Relaxed crystal structures

HfZr (R-3m), relaxed in r2SCAN+D4:
{"group": "R-3m", "cell": {"a": 3.177, "c": 31.243}, "sites": [["Zr", "6c", 0, 0, 0.1242], ["Hf", "6c", 0, 0, 0.3743]]}

NbH (R-3m), relaxed in r2SCAN+D4:
{"group": "R-3m", "cell": {"a": 3.219, "c": 14.376}, "sites": [["Nb", "6c", 0, 0, 0.2438], ["H", "6c", 0, 0, 0.3798]]}

ScZr (R-3m), relaxed in r2SCAN+D4:
{"group": "R-3m", "cell": {"a": 3.232, "c": 31.676}, "sites": [["Zr", "6c", 0, 0, 0.1261], ["Sc", "6c", 0, 0, 0.3777]]}

Zr (R-3m), relaxed in r2SCAN+D4:
{"group": "R-3m", "cell": {"a": 3.226, "c": 31.124}, "sites": [["Zr", "6c", 0, 0, 0.2083], ["Zr", "6c", 0, 0, 0.3753]]}

Ti (R-3m), relaxed in r2SCAN+D4:
{"group": "R-3m", "cell": {"a": 2.921, "c": 28.088}, "sites": [["Ti", "6c", 0, 0, 0.2086], ["Ti", "6c", 0, 0, 0.3753]]}

NbV (Fd-3m), relaxed in r2SCAN+D4:
{"group": "Fd-3m", "origin": 2, "cell": {"a": 6.347}, "sites": [["Nb", "8a", 0.125, 0.125, 0.125], ["V", "8b", 0.375, 0.375, 0.375]]}

CuS (R-3m), relaxed in r2SCAN+D4:
{"group": "R-3m", "cell": {"a": 3.735, "c": 17.236}, "sites": [["S", "6c", 0, 0, 0.2488], ["Cu", "6c", 0, 0, 0.385]]}

LiB (R-3m), relaxed in r2SCAN+D4:
{"group": "R-3m", "cell": {"a": 3.051, "c": 16.229}, "sites": [["Li", "6c", 0, 0, 0.0837], ["B", "6c", 0, 0, 0.3333]]}

Zr (P63/mmc), relaxed in r2SCAN+D4:
{"group": "P6_3/mmc", "cell": {"a": 3.241, "c": 5.146}, "sites": [["Zr", "2c", "1/3", "2/3", 0.25]]}

Zr (P6/mmm), relaxed in r2SCAN+D4:
{"group": "P6/mmm", "cell": {"a": 5.031, "c": 3.153}, "sites": [["Zr", "1a", 0, 0, 0], ["Zr", "2d", "1/3", "2/3", 0.5]]}
